Relaxed structures: R-3 CaSnO3(01-12) on I41/amd GdVO4(110)

2 cells of CaSnO3(01-12) on 2 of GdVO4(110), with [01-1-1] along [1-1-1]; the film is strained by +1.9% and −5.0% in the plane and +1.8% along its normal. The learned potential PET-MAD placed the film on the substrate, for up to three pairs of terminations. DFT then relaxed up to 6 Å on each side of the interface, with the rest of the substrate held and the rest of the film rigid, and the same atoms of each slab alone.

The interface (20 Ca, 16 Gd, 124 O, 20 Sn and 16 V atoms), relaxed in r2SCAN+rVV10:
196
Lattice="5.9665 0 0 0.7208 10.7182 0 0 0 53.76" pbc="T T F"
O 4.64 1.228 6.758
O 4.68 4.131 6.751
O 2.017 6.587 6.758
O 2.057 9.49 6.751
V 4.655 2.681 7.621
V 2.032 8.04 7.621
Gd 2.981 0.001 7.849
Gd 6.324 5.36 7.849
O 3.217 2.307 8.568
O 6.085 3.055 8.578
O 0.595 7.666 8.568
O 3.462 8.414 8.578
O 1.381 0.425 9.318
O 1.958 4.939 9.323
O 4.724 5.785 9.318
O 5.301 10.298 9.323
V 0 0.001 10.234
Gd 1.672 2.68 10.182
V 3.343 5.36 10.234
Gd 5.016 8.039 10.182
O 3.544 3.944 11.149
O 0.921 9.303 11.149
O 5.77 1.412 11.155
O 3.147 6.771 11.155
O 2.791 1.422 11.78
O 0.555 3.936 11.782
O 6.135 6.781 11.78
O 3.898 9.295 11.782
V 2.983 0 12.708
Gd 4.655 2.68 12.708
V 0.36 5.359 12.708
Gd 2.032 8.039 12.708
O 4.351 0.434 13.638
O 4.96 4.925 13.638
O 1.728 5.793 13.638
O 2.337 10.284 13.638
O 0.304 2.246 14.308
O 3.039 3.113 14.308
O 3.648 7.605 14.308
O 6.383 8.473 14.308
Gd 0 0 15.239
V 1.672 2.68 15.239
Gd 3.344 5.359 15.239
V 5.016 8.039 15.239
O 1.883 1.261 16.169
O 1.46 4.098 16.169
O 5.227 6.62 16.169
O 4.804 9.458 16.169
O 4.867 1.261 16.839
O 4.444 4.099 16.839
O 2.244 6.62 16.839
O 1.821 9.458 16.839
Gd 2.983 0 17.77
V 4.655 2.68 17.77
Gd 0.36 5.359 17.77
V 2.032 8.039 17.77
O 3.288 2.246 18.7
O 6.023 3.113 18.7
O 0.665 7.605 18.7
O 3.4 8.473 18.7
O 1.367 0.434 19.37
O 1.976 4.925 19.37
O 4.711 5.793 19.37
O 5.32 10.284 19.37
V 0 0 20.301
Gd 1.672 2.68 20.301
V 3.344 5.359 20.301
Gd 5.016 8.039 20.301
O 5.763 1.411 21.234
O 3.554 3.931 21.207
O 3.145 6.771 21.237
O 0.944 9.301 21.213
O 0.605 3.929 21.894
O 6.125 6.763 21.858
O 2.765 1.414 21.953
O 3.919 9.3 22.002
Gd 4.641 2.655 22.808
V 6.325 5.356 22.785
V 2.956 0.012 22.927
Gd 2.051 8.068 22.859
O 4.924 4.881 23.645
O 1.704 5.815 23.725
O 4.282 0.475 23.91
O 2.318 10.352 23.855
O 6.33 8.667 24.234
O 3.077 3.161 24.448
O 0.205 2.209 24.467
O 3.54 7.613 24.603
Gd 3.378 5.391 25.21
V 5.153 7.931 25.248
V 1.635 2.701 25.273
Gd 5.806 0.045 25.572
O 5.609 6.44 25.753
O 1.311 4.055 26.161
O 1.831 1.332 26.31
O 5.204 9.082 26.501
O 3.816 5.404 27.391
O 4.585 0.8 27.515
Ca 5.504 3.745 27.831
O 2.167 10.128 28.131
Sn 2.67 1.07 28.221
Ca 5.685 9.386 28.644
O 1.177 5.077 28.654
Sn 2.698 6.384 28.675
O 1.091 2.205 28.942
O 3.648 2.77 29.079
O 1.287 7.713 29.231
O 4.018 7.869 29.264
Sn 2.565 9.22 29.948
Sn 2.067 3.698 29.994
O 3.199 0.073 30.082
Ca 5.295 1.472 30.141
Ca 5.625 6.269 30.15
O 3.222 5.402 30.382
O 6.063 4.094 30.682
O 0.779 10.023 30.679
O 2.148 2.954 31.917
O 2.577 8.461 31.894
O 5.577 7.306 32.231
Ca 2.889 0.887 32.335
O 5.097 1.935 32.344
Ca 3.216 6.361 32.445
Sn 0.671 9.056 32.521
Sn 0.277 3.625 32.608
O 4.755 4.78 33.298
O 5.115 10.139 33.298
O 1.449 5.24 33.404
O 1.809 10.6 33.404
Sn 5.541 1.007 34.15
Sn 5.902 6.366 34.15
Ca 2.974 3.717 34.286
Ca 3.335 9.076 34.286
O 0.662 2.728 34.425
O 1.023 8.087 34.425
O 3.625 1.632 34.717
O 3.985 6.991 34.717
O 5.492 0.348 36.1
O 5.852 5.707 36.1
O 2.846 4.613 36.391
O 3.207 9.973 36.391
Ca 0.537 3.623 36.53
Ca 0.897 8.982 36.53
Sn 3.575 0.974 36.667
Sn 3.935 6.333 36.667
O 2.061 2.1 37.412
O 2.421 7.459 37.412
O 4.722 2.561 37.518
O 5.082 7.92 37.518
Sn 3.208 3.687 38.264
Sn 3.569 9.046 38.264
Ca 0.281 1.038 38.4
Ca 0.641 6.397 38.4
O 3.935 0.048 38.538
O 4.295 5.408 38.538
O 1.292 4.312 38.83
O 1.652 9.671 38.83
O 3.159 3.028 40.214
O 3.519 8.387 40.214
O 0.152 1.934 40.505
O 0.513 7.293 40.505
Ca 3.809 0.944 40.644
Ca 4.17 6.303 40.644
Sn 1.241 3.653 40.781
Sn 1.602 9.012 40.781
O 5.694 4.78 41.525
O 6.055 10.139 41.525
O 2.388 5.24 41.632
O 2.749 10.6 41.632
Sn 0.531 1.001 42.386
Sn 0.891 6.36 42.386
Ca 3.91 3.687 42.46
Ca 4.271 9.046 42.46
O 1.614 2.728 42.651
O 1.975 8.087 42.651
O 4.598 1.632 42.969
O 4.958 6.992 42.969
O 0.523 0.328 44.327
O 0.883 5.687 44.327
O 3.825 4.558 44.509
O 4.186 9.917 44.509
Ca 1.456 3.549 44.808
Ca 1.817 8.909 44.808
Sn 4.553 0.908 44.897
Sn 4.914 6.268 44.897
O 3.007 1.984 45.659
O 3.368 7.343 45.659
O 5.665 2.466 45.865
O 6.025 7.825 45.865
Sn 4.131 3.685 46.347
Sn 4.492 9.044 46.347
Ca 1.203 0.857 46.726
O 5.378 5.247 46.665
Ca 1.564 6.216 46.726
O 5.738 10.606 46.665
O 2.406 4.228 47.073
O 2.767 9.587 47.073

The strained slab of R-3 CaSnO3(01-12) alone (20 Ca, 60 O and 20 Sn atoms), relaxed in r2SCAN+rVV10:
100
Lattice="5.9665 0 0 0.7208 10.7182 0 0 0 33.6" pbc="T T F"
O 4.38 0.402 7.2
O 4.74 5.763 7.199
Ca 5.592 3.784 7.553
O 1.773 4.761 7.608
Ca 5.952 9.142 7.553
O 2.132 10.12 7.608
Sn 2.664 0.953 7.93
Sn 3.024 6.312 7.929
O 1.131 2.172 8.395
O 1.491 7.531 8.395
O 3.784 2.653 8.611
O 4.144 8.012 8.612
Sn 2.236 3.727 9.366
Sn 2.596 9.086 9.366
Ca 5.343 1.09 9.465
Ca 5.703 6.45 9.465
O 2.954 0.083 9.76
O 3.315 5.442 9.76
O 0.3 4.31 9.94
O 0.66 9.668 9.94
O 2.19 3.003 11.29
O 2.55 8.362 11.29
O 5.184 1.913 11.618
O 5.544 7.272 11.618
Ca 2.884 0.955 11.813
Ca 3.244 6.314 11.813
Sn 0.297 3.639 11.884
Sn 0.657 8.998 11.885
O 4.766 4.756 12.636
O 5.126 10.116 12.636
O 1.46 5.217 12.742
O 1.82 10.576 12.742
Sn 5.553 0.984 13.488
Sn 5.913 6.343 13.488
Ca 2.985 3.694 13.624
Ca 3.346 9.053 13.624
O 0.673 2.705 13.762
O 1.034 8.064 13.762
O 3.636 1.609 14.054
O 3.996 6.968 14.054
O 5.503 0.325 15.438
O 5.863 5.684 15.438
O 2.857 4.59 15.729
O 3.218 9.949 15.729
Ca 0.548 3.6 15.867
Ca 0.908 8.959 15.867
Sn 3.586 0.95 16.005
Sn 3.946 6.309 16.005
O 2.072 2.077 16.749
O 2.433 7.436 16.749
O 4.733 2.538 16.856
O 5.093 7.897 16.856
Sn 3.219 3.663 17.602
Sn 3.58 9.023 17.602
Ca 0.292 1.014 17.738
Ca 0.652 6.373 17.738
O 3.946 0.025 17.876
O 4.306 5.384 17.876
O 1.303 4.288 18.168
O 1.663 9.648 18.168
O 3.17 3.005 19.552
O 3.53 8.364 19.552
O 0.164 1.911 19.843
O 0.524 7.27 19.843
Ca 3.821 0.92 19.981
Ca 4.181 6.28 19.981
Sn 1.252 3.63 20.118
Sn 1.613 8.989 20.118
O 5.705 4.756 20.863
O 6.066 10.116 20.863
O 2.399 5.217 20.97
O 2.76 10.576 20.97
Sn 0.542 0.977 21.724
Sn 0.903 6.337 21.724
Ca 3.922 3.663 21.798
Ca 4.282 9.023 21.798
O 1.625 2.704 21.989
O 1.986 8.063 21.989
O 4.609 1.609 22.307
O 4.969 6.968 22.307
O 0.534 0.305 23.665
O 0.894 5.664 23.665
O 3.836 4.534 23.847
O 4.197 9.893 23.847
Ca 1.467 3.526 24.145
Ca 1.828 8.885 24.145
Sn 4.564 0.885 24.235
Sn 4.925 6.244 24.235
O 3.018 1.96 24.997
O 3.379 7.319 24.997
O 5.676 2.442 25.203
O 6.036 7.802 25.203
Sn 4.142 3.662 25.685
Sn 4.503 9.021 25.685
O 5.389 5.223 26.003
O 5.749 10.583 26.003
Ca 1.214 0.834 26.064
Ca 1.575 6.193 26.064
O 2.417 4.204 26.411
O 2.778 9.563 26.411
